Relaxed structures from a DFT study of these cases:
- methoxo(methyl)bis(methylcyclopentadienyl)hafnium adsorbed on a full inhibitor layer of 3-hexyne (bound by hexyne → C6H9* + ½ H2; 2.7 per nm²) on bare Cu(111)
- the reaction Hf(MeCp)2Me(OMe) → Hf(MeCp)2(OMe)* + Me* (Hf(MeCp)2Me(OMe) = methoxo(methyl)bis(methylcyclopentadienyl)hafnium) at a full inhibitor layer of 3-hexyne (bound by hexyne → C6H9* + ½ H2; 2.7 per nm²) on bare Cu(111)
- methoxo(methyl)bis(methylcyclopentadienyl)hafnium adsorbed on a full inhibitor layer of 3-hexyne (bound by hexyne → C6H9* + ½ H2; 2.7 per nm²), less one molecule per cell, on bare Cu(111)

They can include metastable forms and reference structures, such as a clean host or a free molecule. Learned potentials proposed many of the starting structures, and made any amorphous part.

A slab (C38Cu108H56HfO), relaxed in r2SCAN+rVV10 with the first 54 atoms held:
204
Lattice="13.0813 0 0 -6.5407 11.3288 0 0 0 30" pbc="T T F"
Cu 2.907 0 6
Cu 7.267 0 6
Cu 11.628 0 6
Cu 0.727 1.259 6
Cu 5.087 1.259 6
Cu 9.448 1.259 6
Cu -1.454 2.518 6
Cu 2.907 2.518 6
Cu 7.267 2.518 6
Cu 0.727 3.776 6
Cu 5.087 3.776 6
Cu 9.448 3.776 6
Cu -1.454 5.035 6
Cu 2.907 5.035 6
Cu 7.267 5.035 6
Cu -3.634 6.294 6
Cu 0.727 6.294 6
Cu 5.087 6.294 6
Cu -1.454 7.553 6
Cu 2.907 7.553 6
Cu 7.267 7.553 6
Cu -3.634 8.811 6
Cu 0.727 8.811 6
Cu 5.087 8.811 6
Cu -5.814 10.07 6
Cu -1.453 10.07 6
Cu 2.907 10.07 6
Cu 1.454 0 8.056
Cu 5.814 0 8.056
Cu 10.174 0 8.056
Cu -0.727 1.259 8.056
Cu 3.634 1.259 8.056
Cu 7.994 1.259 8.056
Cu 1.454 2.518 8.056
Cu 5.814 2.518 8.056
Cu 10.174 2.518 8.056
Cu -0.727 3.776 8.056
Cu 3.634 3.776 8.056
Cu 7.994 3.776 8.056
Cu -2.907 5.035 8.056
Cu 1.454 5.035 8.056
Cu 5.814 5.035 8.056
Cu -0.727 6.294 8.056
Cu 3.634 6.294 8.056
Cu 7.994 6.294 8.056
Cu -2.907 7.553 8.056
Cu 1.454 7.553 8.056
Cu 5.814 7.553 8.056
Cu -5.087 8.811 8.056
Cu -0.727 8.811 8.056
Cu 3.634 8.811 8.056
Cu -2.907 10.07 8.056
Cu 1.454 10.07 8.056
Cu 5.814 10.07 8.056
Cu 4.374 -0.001 10.098
Cu 2.155 1.226 10.13
Cu 6.522 1.244 10.136
Cu 10.893 1.236 10.122
Cu -0.001 2.515 10.103
Cu 4.364 2.496 10.095
Cu 8.734 2.487 10.112
Cu -2.166 3.766 10.122
Cu 2.164 3.752 10.072
Cu 6.539 3.79 10.092
Cu -0.009 5.024 10.139
Cu 4.321 5.036 10.124
Cu 8.694 5.028 10.087
Cu -2.18 6.262 10.086
Cu 2.168 6.279 10.082
Cu 6.513 6.295 10.094
Cu 0.01 7.529 10.095
Cu 4.371 7.542 10.119
Cu 8.713 7.544 10.077
Cu -2.172 8.814 10.067
Cu 2.184 8.816 10.064
Cu 6.533 8.78 10.117
Cu -4.346 10.073 10.085
Cu -0.012 10.088 10.106
Cu 6.522 11.31 10.085
Cu 8.694 0.015 10.161
Cu 4.385 10.057 10.158
Cu 2.899 2.495 12.088
Cu -1.453 2.574 12.136
Cu 7.269 2.563 12.088
Cu 5.063 3.769 12.095
Cu 9.417 3.815 12.08
Cu -3.598 6.28 12.099
Cu -1.452 7.555 12.059
Cu 2.888 7.564 12.075
Cu -3.616 8.772 12.089
Cu 0.748 8.824 12.069
Cu -5.747 10.043 12.063
Cu 2.896 10.041 12.104
Cu 0.703 1.203 12.174
Cu 5.069 1.351 12.238
Cu 0.746 3.689 12.17
Cu 2.819 5.002 12.175
Cu 7.227 5.073 12.173
Cu 4.967 6.205 12.222
Cu 0.738 6.402 12.202
Cu 7.388 7.539 12.168
Cu -1.489 9.967 12.156
Cu 5.126 11.215 12.234
Cu -3.593 11.315 12.181
Cu 7.254 0.005 12.279
Cu 9.466 1.248 12.266
Cu -1.463 5.055 12.26
Cu 5.105 8.767 12.251
C 6.586 6.36 13.648
C 5.683 0.03 13.705
C -0.68 1.348 13.695
C 11.058 1.28 13.737
C 1.413 5.013 13.674
C 0.063 5.06 13.701
C 5.653 7.363 13.706
C -2.207 11.241 13.662
C 9.821 1.276 14.367
C -1.156 5.094 14.37
C 5.272 8.489 14.413
C 0.331 11.203 14.396
H -1.348 7.235 14.534
H 9.639 3.403 14.623
H 4.214 8.661 14.597
H 9.478 0.306 14.719
H 7.373 0.781 14.712
H -1.537 4.141 14.73
H 7.933 5.074 14.717
H 0.185 9.075 14.702
H 0.77 2.39 14.844
H 2.738 7.118 14.786
H -3.995 10.885 14.809
H 3.177 4.645 14.862
C 7.079 5.722 14.937
H 7.259 9.174 14.866
H 0.86 0.666 15.002
C 0.15 1.496 14.966
H 3.206 2.007 15.014
H 8.155 2.533 14.972
H 5.624 4.129 15.013
C 2.171 5.049 14.995
H -2.783 6.344 15.038
C -1.69 6.33 15.047
C -2.964 11.206 14.981
C 9.245 2.48 15.058
H 1.769 9.742 15.088
C 0.694 9.942 15.131
C 6.241 9.264 15.257
H 5.972 10.319 15.278
C 2.246 6.476 15.524
H 7.448 6.534 15.58
H -2.499 10.444 15.617
C 3.604 1.233 15.679
H 1.649 4.408 15.719
C 6.006 4.922 15.665
H 1.246 6.879 15.696
H 4.627 1.514 15.94
H 5.166 5.563 15.945
H 9.492 2.468 16.127
H -1.358 6.39 16.093
H 0.414 10.025 16.19
C -0.631 1.579 16.27
H -1.283 2.452 16.289
H 6.243 8.901 16.293
H 11.822 0.7 16.428
H 2.81 6.526 16.459
H 3.002 1.218 16.591
H 6.408 4.457 16.569
H -3.695 8.015 16.593
H 8.968 5.079 16.741
H 0.058 1.656 17.115
H -1.549 4.522 17.302
H -1.447 9.302 17.46
C -3.95 8.138 17.638
C 9.351 4.744 17.692
H 7.265 6.932 17.85
H 0.431 7.664 17.893
C -2.381 4.433 17.985
H 0.301 5.897 17.952
H -2.247 10.766 18.041
C 8.003 7.581 18.297
C -2.003 9.73 18.296
C 0.156 6.818 18.536
C -3.238 8.94 18.569
C 8.595 4.521 18.871
H 7.531 4.662 18.983
O -1.15 6.941 18.986
H -1.343 9.743 19.164
C -2.288 4.034 19.337
Hf -3.004 6.496 19.281
H 0.854 6.796 19.381
C 8.044 7.987 19.642
H -0.175 4.164 19.702
C -3.898 8.82 19.809
H -0.849 2.545 19.883
C 9.486 4.096 19.88
C -1.047 3.608 20.05
H 7.348 7.706 20.418
H -3.585 9.283 20.732
H 9.225 3.867 20.902
H -1.138 3.76 21.125
C -2.928 6.473 21.535
H -2.267 5.685 21.908
H -2.532 7.425 21.901
H 9.179 6.327 22.015

A slab (C38Cu108H56HfO), relaxed in r2SCAN+rVV10 with the first 54 atoms held:
204
Lattice="13.0813 0 0 -6.5407 11.3288 0 0 0 30" pbc="T T F"
Cu 2.907 0 6
Cu 7.267 0 6
Cu 11.628 0 6
Cu 0.727 1.259 6
Cu 5.087 1.259 6
Cu 9.448 1.259 6
Cu -1.454 2.518 6
Cu 2.907 2.518 6
Cu 7.267 2.518 6
Cu 0.727 3.776 6
Cu 5.087 3.776 6
Cu 9.448 3.776 6
Cu -1.454 5.035 6
Cu 2.907 5.035 6
Cu 7.267 5.035 6
Cu -3.634 6.294 6
Cu 0.727 6.294 6
Cu 5.087 6.294 6
Cu -1.454 7.553 6
Cu 2.907 7.553 6
Cu 7.267 7.553 6
Cu -3.634 8.811 6
Cu 0.727 8.811 6
Cu 5.087 8.811 6
Cu -5.814 10.07 6
Cu -1.453 10.07 6
Cu 2.907 10.07 6
Cu 1.454 0 8.056
Cu 5.814 0 8.056
Cu 10.174 0 8.056
Cu -0.727 1.259 8.056
Cu 3.634 1.259 8.056
Cu 7.994 1.259 8.056
Cu 1.454 2.518 8.056
Cu 5.814 2.518 8.056
Cu 10.174 2.518 8.056
Cu -0.727 3.776 8.056
Cu 3.634 3.776 8.056
Cu 7.994 3.776 8.056
Cu -2.907 5.035 8.056
Cu 1.454 5.035 8.056
Cu 5.814 5.035 8.056
Cu -0.727 6.294 8.056
Cu 3.634 6.294 8.056
Cu 7.994 6.294 8.056
Cu -2.907 7.553 8.056
Cu 1.454 7.553 8.056
Cu 5.814 7.553 8.056
Cu -5.087 8.811 8.056
Cu -0.727 8.811 8.056
Cu 3.634 8.811 8.056
Cu -2.907 10.07 8.056
Cu 1.454 10.07 8.056
Cu 5.814 10.07 8.056
Cu 2.154 1.224 10.131
Cu 6.521 1.243 10.136
Cu 10.892 1.234 10.122
Cu -0.002 2.513 10.101
Cu 4.365 2.494 10.095
Cu 8.734 2.485 10.112
Cu -2.167 3.765 10.12
Cu 2.164 3.751 10.074
Cu 6.539 3.789 10.092
Cu -0.01 5.022 10.139
Cu 4.32 5.034 10.125
Cu 8.693 5.027 10.089
Cu -2.18 6.26 10.087
Cu 2.167 6.277 10.082
Cu 6.513 6.294 10.095
Cu 0.008 7.527 10.095
Cu 4.37 7.54 10.118
Cu 8.712 7.541 10.078
Cu -2.172 8.812 10.069
Cu 2.183 8.815 10.063
Cu 6.534 8.778 10.116
Cu -4.345 10.071 10.086
Cu -0.012 10.087 10.105
Cu -2.166 11.325 10.099
Cu 6.521 11.308 10.085
Cu 8.693 0.014 10.162
Cu 4.384 10.057 10.156
Cu 2.898 2.496 12.089
Cu -1.452 2.572 12.133
Cu 7.268 2.564 12.087
Cu 5.063 3.767 12.095
Cu 9.417 3.814 12.079
Cu -3.599 6.278 12.103
Cu -1.452 7.552 12.063
Cu 2.886 7.564 12.075
Cu -3.616 8.771 12.089
Cu 0.747 8.822 12.067
Cu -5.749 10.041 12.063
Cu 2.896 10.041 12.101
Cu 0.702 1.201 12.173
Cu 5.063 1.348 12.241
Cu 0.745 3.686 12.169
Cu 2.819 5.003 12.177
Cu 7.225 5.075 12.177
Cu 4.964 6.205 12.221
Cu 0.739 6.4 12.201
Cu 7.387 7.537 12.171
Cu 5.105 8.768 12.245
Cu -1.485 9.965 12.16
Cu 5.124 11.216 12.237
Cu -3.596 11.314 12.181
Cu 7.252 0.008 12.274
Cu 9.466 1.246 12.27
Cu -1.463 5.055 12.259
C 5.682 0.009 13.713
C 11.053 1.293 13.739
C -0.684 1.357 13.693
C 0.06 5.038 13.693
C 1.412 5.015 13.674
C 6.574 6.36 13.653
C 5.648 7.369 13.702
C -2.207 11.237 13.665
C 9.818 1.293 14.37
C -1.157 5.066 14.366
C 5.265 8.499 14.403
C 0.34 11.208 14.389
H 9.623 3.425 14.602
H -1.358 7.203 14.578
H 4.208 8.668 14.589
H 9.478 0.327 14.736
H 7.355 0.797 14.714
H -1.54 4.106 14.706
H 7.922 5.098 14.747
H 0.206 9.084 14.719
H 0.758 2.415 14.833
H 2.771 7.094 14.803
H -4.015 10.901 14.784
H 3.159 4.614 14.874
C 7.047 5.723 14.95
H 7.256 9.163 14.872
H 0.87 0.692 14.996
C 0.15 1.513 14.961
C 9.235 2.504 15.047
H 8.145 2.551 14.961
H 5.628 4.096 14.968
C 2.159 5.037 15
H 1.819 9.74 14.981
C -2.977 11.185 14.976
H 3.233 1.989 15.083
H -2.774 6.289 15.094
C -1.681 6.285 15.079
C 0.752 9.95 15.103
C 6.234 9.28 15.243
H 5.985 10.34 15.233
C 2.257 6.461 15.533
C 5.973 4.891 15.639
H 7.376 6.536 15.613
H -2.543 10.387 15.59
C 3.624 1.187 15.717
H 1.62 4.406 15.72
H 1.264 6.884 15.698
H 5.112 5.511 15.898
H 4.655 1.44 15.976
H 9.482 2.505 16.117
H -1.327 6.323 16.119
H 0.553 10.043 16.179
C -0.626 1.59 16.269
H -1.293 2.452 16.283
H 6.211 8.946 16.288
H 11.844 0.701 16.435
H 2.811 6.495 16.475
H -3.647 7.927 16.543
H 3.033 1.151 16.636
H 6.358 4.428 16.551
H 8.833 5.143 16.788
H 0.066 1.686 17.11
H -1.259 9.02 17.182
H -1.726 4.408 17.322
C -3.831 8.139 17.588
C 9.202 4.792 17.739
H -1.802 10.582 17.802
H 0.233 5.652 17.944
C 10.528 4.388 18.017
H 7.272 7.175 17.962
H 0.602 7.381 18.085
C -1.683 9.523 18.052
C 8.1 7.76 18.332
C -2.988 8.909 18.432
C 0.193 6.516 18.624
C 8.451 4.647 18.932
H -0.961 9.448 18.867
H 7.402 4.872 19.057
O -1.099 6.77 19.057
Hf -2.996 6.505 19.298
C 10.614 4.003 19.374
H -0.343 3.791 19.544
H 0.85 6.305 19.476
C 8.257 8.24 19.644
C -3.591 8.943 19.704
C 9.324 4.171 19.936
H -1.26 2.407 20.134
C -1.249 3.499 20.074
H 7.574 8.09 20.466
H -3.178 9.418 20.582
H 9.06 3.978 20.964
H -1.183 3.883 21.093
C -2.987 6.525 21.553
H -2.55 7.461 21.917
H -2.382 5.709 21.961
H 9.1 6.441 22.004

A slab (C38Cu108H56HfO), relaxed in r2SCAN+rVV10 with the first 54 atoms held:
204
Lattice="13.0813 0 0 -6.5407 11.3288 0 0 0 30" pbc="T T F"
Cu 2.907 0 6
Cu 7.267 0 6
Cu 11.628 0 6
Cu 0.727 1.259 6
Cu 5.087 1.259 6
Cu 9.448 1.259 6
Cu -1.454 2.518 6
Cu 2.907 2.518 6
Cu 7.267 2.518 6
Cu 0.727 3.776 6
Cu 5.087 3.776 6
Cu 9.448 3.776 6
Cu -1.454 5.035 6
Cu 2.907 5.035 6
Cu 7.267 5.035 6
Cu -3.634 6.294 6
Cu 0.727 6.294 6
Cu 5.087 6.294 6
Cu -1.454 7.553 6
Cu 2.907 7.553 6
Cu 7.267 7.553 6
Cu -3.634 8.811 6
Cu 0.727 8.811 6
Cu 5.087 8.811 6
Cu -5.814 10.07 6
Cu -1.453 10.07 6
Cu 2.907 10.07 6
Cu 1.454 0 8.056
Cu 5.814 0 8.056
Cu 10.174 0 8.056
Cu -0.727 1.259 8.056
Cu 3.634 1.259 8.056
Cu 7.994 1.259 8.056
Cu 1.454 2.518 8.056
Cu 5.814 2.518 8.056
Cu 10.174 2.518 8.056
Cu -0.727 3.776 8.056
Cu 3.634 3.776 8.056
Cu 7.994 3.776 8.056
Cu -2.907 5.035 8.056
Cu 1.454 5.035 8.056
Cu 5.814 5.035 8.056
Cu -0.727 6.294 8.056
Cu 3.634 6.294 8.056
Cu 7.994 6.294 8.056
Cu -2.907 7.553 8.056
Cu 1.454 7.553 8.056
Cu 5.814 7.553 8.056
Cu -5.087 8.811 8.056
Cu -0.727 8.811 8.056
Cu 3.634 8.811 8.056
Cu -2.907 10.07 8.056
Cu 1.454 10.07 8.056
Cu 5.814 10.07 8.056
Cu 2.16 1.225 10.124
Cu 6.522 1.24 10.124
Cu 10.897 1.25 10.136
Cu -0.005 2.525 10.097
Cu 4.357 2.493 10.082
Cu 8.747 2.499 10.147
Cu 2.142 3.755 10.076
Cu 6.54 3.787 10.098
Cu -0.038 5.04 10.101
Cu 4.342 5.03 10.073
Cu 8.688 5.021 10.098
Cu -2.2 6.266 10.112
Cu 2.167 6.287 10.059
Cu 6.524 6.295 10.096
Cu -0.009 7.538 10.087
Cu 4.378 7.545 10.092
Cu 8.71 7.514 10.123
Cu -2.163 8.778 10.119
Cu 2.18 8.822 10.052
Cu 6.537 8.781 10.13
Cu -4.336 10.061 10.083
Cu -0.017 10.083 10.112
Cu 4.386 10.058 10.131
Cu -2.17 11.316 10.093
Cu 6.538 11.312 10.081
Cu 8.698 0.026 10.153
Cu -2.176 3.767 10.155
Cu 2.895 7.571 12.035
Cu 0.707 1.274 12.147
Cu 2.856 2.54 12.085
Cu 7.25 2.548 12.086
Cu 5.043 3.763 12.087
Cu 2.876 5.001 12.077
Cu 0.839 6.356 12.133
Cu -3.637 8.755 12.101
Cu 0.754 8.812 12.056
Cu 2.891 10.048 12.074
Cu -5.744 10.051 12.069
Cu 5.044 1.357 12.191
Cu -1.409 2.562 12.189
Cu 9.392 3.796 12.162
Cu 0.694 3.872 12.186
Cu 7.157 5.083 12.185
Cu 4.954 6.204 12.158
Cu 9.441 6.244 12.182
Cu -1.418 7.473 12.205
Cu 7.342 7.543 12.233
Cu 5.08 8.781 12.233
Cu -1.501 9.942 12.173
Cu 5.138 11.218 12.173
Cu -3.607 11.318 12.173
Cu 9.47 1.245 12.301
Cu -1.506 5.015 12.297
Cu 0.697 11.318 12.263
C 4.316 0.002 13.641
C 5.673 0.005 13.647
C -0.695 1.254 13.686
C 0.198 5.238 13.66
C 6.408 6.399 13.697
C 5.442 7.367 13.695
C 11.067 0.98 13.778
C -0.724 6.299 13.781
C 9.669 4.797 13.934
H 8.947 4.078 14.325
H 9.339 5.786 14.275
H -2.448 4.594 14.396
H 3.757 8.448 14.404
C 4.845 8.394 14.394
C 0.309 11.228 14.375
C 9.88 0.915 14.466
H -2.79 8.025 14.507
H 2.839 11.282 14.459
H 2.849 5.476 14.575
H 7.299 0.829 14.703
H 1.153 1.651 14.7
H 1.214 3.651 14.723
H 0.257 9.09 14.667
H 3.355 2.265 14.82
H 7.254 4.772 14.826
H 0.525 0.048 14.929
C 0.229 1.1 14.89
C 0.868 4.673 14.896
H -3.959 11.156 14.903
C 3.628 0.123 14.992
C 6.716 5.702 15.014
C -1.004 6.934 15.004
C 0.659 9.987 15.146
C 2.065 5.511 15.34
C -2.141 7.746 15.349
H 6.649 9.169 15.252
H 1.739 9.851 15.257
H 8.453 2.286 15.368
H 4.859 4.672 15.358
C 5.572 9.183 15.439
C 3.737 1.539 15.547
C 9.457 1.881 15.534
H 1.797 6.563 15.471
H 5.232 10.219 15.458
H 10.145 2.718 15.604
H 7.416 6.358 15.555
H 4.781 1.797 15.743
H 0.136 4.623 15.713
H -2.431 10.75 15.682
H -0.3 6.772 15.82
C 5.505 5.383 15.878
H -1.912 8.635 15.942
H -2.974 7.152 16.029
H 4.911 6.272 16.098
C -0.354 1.515 16.235
H -0.663 2.561 16.227
H 0.238 10.038 16.162
H 2.488 5.131 16.275
H -1.741 4.719 16.395
H 5.391 8.763 16.438
H 11.859 0.911 16.502
H 9.439 1.378 16.509
H 3.168 1.648 16.475
H 8.675 4.801 16.572
H -4.24 9.523 16.57
H 5.818 4.928 16.823
H 0.398 1.39 17.019
C -2.304 4.799 17.313
C 9.358 4.882 17.402
H 7.171 7.66 17.532
H 0.943 7.737 17.604
C -4.228 9.128 17.576
H -1.643 10.451 17.652
Hf -2.837 7.101 18.079
C 7.962 8.146 18.086
H 0.319 5.182 18.154
O -1.013 7.716 18.221
C 0.312 8.074 18.436
H 3.853 0.22 18.543
H 0.417 9.162 18.52
C -2.259 10.544 18.547
C -1.755 4.894 18.605
C -3.335 9.511 18.605
C 9.029 5.039 18.76
C -0.31 4.788 18.954
H -0.037 3.739 19.101
H 8.032 5.123 19.161
H 0.698 7.622 19.358
C 8.309 7.907 19.429
H -1.603 10.461 19.413
C -2.838 5.105 19.505
C -3.652 8.722 19.745
H -0.078 5.326 19.873
H 7.82 7.224 20.105
H -2.753 5.2 20.579
H -3.154 8.782 20.702

A slab (C38Cu108H56HfO), relaxed in r2SCAN+rVV10 with the first 54 atoms held:
204
Lattice="13.0813 0 0 -6.5407 11.3288 0 0 0 30" pbc="T T F"
Cu 2.907 0 6
Cu 7.267 0 6
Cu 11.628 0 6
Cu 0.727 1.259 6
Cu 5.087 1.259 6
Cu 9.448 1.259 6
Cu -1.454 2.518 6
Cu 2.907 2.518 6
Cu 7.267 2.518 6
Cu 0.727 3.776 6
Cu 5.087 3.776 6
Cu 9.448 3.776 6
Cu -1.454 5.035 6
Cu 2.907 5.035 6
Cu 7.267 5.035 6
Cu -3.634 6.294 6
Cu 0.727 6.294 6
Cu 5.087 6.294 6
Cu -1.454 7.553 6
Cu 2.907 7.553 6
Cu 7.267 7.553 6
Cu -3.634 8.811 6
Cu 0.727 8.811 6
Cu 5.087 8.811 6
Cu -5.814 10.07 6
Cu -1.453 10.07 6
Cu 2.907 10.07 6
Cu 1.454 0 8.056
Cu 5.814 0 8.056
Cu 10.174 0 8.056
Cu -0.727 1.259 8.056
Cu 3.634 1.259 8.056
Cu 7.994 1.259 8.056
Cu 1.454 2.518 8.056
Cu 5.814 2.518 8.056
Cu 10.174 2.518 8.056
Cu -0.727 3.776 8.056
Cu 3.634 3.776 8.056
Cu 7.994 3.776 8.056
Cu -2.907 5.035 8.056
Cu 1.454 5.035 8.056
Cu 5.814 5.035 8.056
Cu -0.727 6.294 8.056
Cu 3.634 6.294 8.056
Cu 7.994 6.294 8.056
Cu -2.907 7.553 8.056
Cu 1.454 7.553 8.056
Cu 5.814 7.553 8.056
Cu -5.087 8.811 8.056
Cu -0.727 8.811 8.056
Cu 3.634 8.811 8.056
Cu -2.907 10.07 8.056
Cu 1.454 10.07 8.056
Cu 5.814 10.07 8.056
Cu 8.713 0.019 10.11
Cu 2.147 1.221 10.133
Cu 10.908 1.24 10.109
Cu 6.539 1.267 10.077
Cu 0.002 2.52 10.1
Cu 4.365 2.481 10.089
Cu 8.74 2.497 10.1
Cu -2.164 3.766 10.121
Cu 2.167 3.752 10.072
Cu 6.531 3.804 10.093
Cu -0.005 5.032 10.137
Cu 4.317 5.026 10.124
Cu 8.698 5.039 10.086
Cu -2.167 6.269 10.093
Cu 2.157 6.273 10.077
Cu 6.517 6.294 10.089
Cu 4.365 7.532 10.101
Cu -4.362 7.556 10.102
Cu 0.022 7.556 10.149
Cu -2.178 8.834 10.108
Cu 2.154 8.813 10.077
Cu 4.389 10.045 10.124
Cu -4.365 10.055 10.07
Cu -0.003 10.077 10.119
Cu -2.201 11.318 10.097
Cu 6.535 11.292 10.108
Cu 6.534 8.779 10.163
Cu 2.858 7.547 12.031
Cu 2.926 10.057 12.034
Cu 2.919 2.452 12.088
Cu -1.447 2.577 12.148
Cu 7.273 2.586 12.07
Cu 5.054 3.703 12.092
Cu 9.427 3.833 12.08
Cu -3.598 6.286 12.095
Cu -1.476 7.581 12.074
Cu -5.771 10.011 12.138
Cu 7.348 0.129 12.159
Cu 0.651 1.238 12.178
Cu 5.09 1.214 12.152
Cu 9.493 1.292 12.214
Cu 0.771 3.697 12.157
Cu -1.447 5.045 12.249
Cu 2.817 5.006 12.164
Cu 7.236 5.058 12.186
Cu 4.991 6.158 12.184
Cu 7.349 7.482 12.183
Cu -3.63 8.806 12.158
Cu -1.507 10.077 12.182
Cu 5.118 11.196 12.213
Cu -3.694 11.301 12.169
Cu 0.716 6.409 12.253
Cu 5.05 8.738 12.254
Cu 0.733 8.888 12.261
C 5.829 0.03 13.69
C 10.961 1.181 13.721
C 12.306 1.279 13.706
C 1.415 5.011 13.706
C 6.485 6.442 13.712
C 0.179 10.345 13.742
C 0.068 5.036 13.755
C 5.462 7.327 13.768
C -4.256 9.972 13.86
H -5.28 9.899 14.25
C 9.702 1.182 14.318
C -1.169 4.782 14.338
H 3.615 8.152 14.334
H -3.698 9.127 14.293
H -3.82 10.885 14.294
C 4.695 8.294 14.379
C 0.835 9.308 14.381
H 1.918 9.383 14.465
H 9.285 0.21 14.578
H 9.487 3.299 14.649
H -1.335 3.741 14.604
H -2.031 6.743 14.627
H 7.583 4.859 14.684
H 5.821 1.867 14.775
H 3.014 4.16 14.829
C 5.457 0.843 14.926
H 4.365 0.947 14.937
H 0.813 2.071 14.889
C 0.038 1.303 14.996
H 8.042 2.36 15.019
C 2.271 4.955 14.966
C 6.9 5.67 14.956
H 2.856 5.883 15.007
H 0.588 0.361 15.063
C 9.133 2.355 15.072
C -2.011 5.762 15.106
H -3.041 5.407 15.167
H 0.448 7.338 15.169
H -0.926 8.447 15.223
C 0.156 8.376 15.338
H 4.707 10.248 15.272
H 6.013 5.199 15.398
C 5.174 9.271 15.414
H 6.254 9.407 15.374
H 8.409 7.121 15.517
C 7.575 6.584 15.978
H 9.424 2.319 16.131
H -1.634 5.88 16.133
H 7.043 0.175 16.253
C 5.956 0.296 16.256
C -0.748 1.518 16.285
H -1.24 2.493 16.299
H 0.958 3.815 16.276
C 1.517 4.752 16.275
H 11.564 0.757 16.417
H 6.872 7.321 16.37
H 0.412 8.635 16.374
H 4.919 8.926 16.425
H 0.806 5.56 16.46
H -4.679 9.635 16.523
H -1.032 10.65 16.475
H 3.005 0.73 16.632
H 7.968 5.997 16.814
H 5.688 0.972 17.072
H -0.074 1.465 17.143
H 2.22 4.726 17.111
C -4.752 10.328 17.348
C 2.407 0.277 17.411
H -1.82 7.964 17.367
C -2.091 8.128 18.4
H -4.214 7.45 18.472
H 0.337 9.726 18.505
H 3.379 2.578 18.569
C -5.455 10.129 18.552
C 2.086 0.875 18.652
H 7.068 9.245 18.82
H 1.698 2.957 18.951
C -3.345 7.815 18.997
H 0.833 8.101 18.97
C 2.5 2.231 19.115
Hf -3.028 10.247 19.147
C 0.221 8.956 19.272
H 6.748 0.89 19.369
C -1.206 8.552 19.44
C -5.239 11.262 19.387
O 4.827 0.231 19.649
C 5.943 0.917 20.113
H 2.742 2.233 20.179
H 0.628 9.349 20.204
H 5.698 1.967 20.311
H 0.856 0.105 20.356
C -3.271 8.13 20.376
C -1.941 8.565 20.64
H 6.323 0.472 21.041
H -4.056 8.003 21.105
H -1.562 8.892 21.598
